Relaxed point defects in LiNb7O12 (P21/c)

Each is one defect in a periodic cell, named by the atoms that it adds and removes. Nearby atoms may have rearranged, and its site needn't be the most stable one. Unless it was free, the lattice is the bulk crystal's, which may come from another functional.

One O vacancy (Li4Nb28O47), relaxed in r2SCAN:
79
Lattice="0 9.5393 0 -2.5424 0 9.8956 8.1544 19.0787 9.9679" pbc="T T T"
O 0.005 4.81 0.009
O -0.363 2.602 1.74
Nb -0.43 8.346 1.724
O 0.801 4.715 2.819
O 0.753 9.462 2.834
Nb 1.939 10.673 4.022
O 1.908 7.163 4.138
O 0.393 11.984 4.405
Nb 0.376 8.387 4.642
O -1.263 4.77 4.959
O 3.309 11.779 5.111
Li 3.147 13.607 5.289
Nb 3.021 8.325 5.374
Nb 0.025 10.896 6.088
O -0.215 7.245 6.261
O 4.456 19.126 6.337
O 4.532 14.356 6.394
Nb -1.658 5.881 6.464
Nb 2.721 10.706 6.841
O 2.697 16.757 7.014
O 1.195 12.008 7.206
Nb 1.112 8.455 7.406
Nb 5.734 22.703 7.492
O 5.633 16.717 7.643
O -0.553 4.879 7.748
O -0.559 9.771 7.793
O 4.148 11.934 7.886
Nb 4.081 15.498 8.02
O 2.316 9.605 8.521
O 2.398 14.34 8.582
Nb 6.773 25.049 8.802
Nb 0.65 13.207 8.964
O 0.627 7.176 9.079
O -0.958 11.955 9.317
Nb -0.952 6.086 9.514
Nb 3.881 13.079 9.518
Li 3.707 18.387 9.629
O 3.554 16.539 9.78
O 2.005 12.077 10.048
O 8.116 28.535 10.021
Li 1.841 10.242 10.248
Nb 1.727 15.493 10.289
Nb 6.531 22.617 10.293
O 6.513 16.679 10.519
O 4.975 21.445 10.75
Nb 4.929 15.453 10.878
Nb -1.143 3.597 11.044
O -1.444 7.133 11.171
O 3.219 14.267 11.231
O 3.246 19.076 11.342
Nb 1.521 13.124 11.78
O 1.459 16.642 11.937
O 6.121 19.008 12.056
O 6.13 23.791 12.073
O -0.048 11.908 12.196
Nb 4.477 20.227 12.431
Nb -0.084 5.954 12.463
O 4.408 16.695 12.597
O 2.898 11.888 12.875
Nb 2.865 17.953 13.023
Nb 7.261 22.796 13.302
O 7.256 26.39 13.262
O 1.106 14.286 13.458
O 1.135 9.518 13.562
O 5.792 21.513 13.634
Nb 5.481 17.937 13.763
Nb 2.599 20.287 14.523
Li 2.552 15.01 14.581
O 2.341 16.842 14.749
O 6.875 19.145 14.921
Nb 5.276 20.407 15.27
O 5.224 16.755 15.463
O 3.723 21.508 15.707
Nb 3.651 17.983 15.849
O 4.896 19.28 17.042
O 4.839 23.975 16.989
O 5.987 26.07 18.121
Nb 5.947 20.035 18.505
O 4.592 21.513 18.537
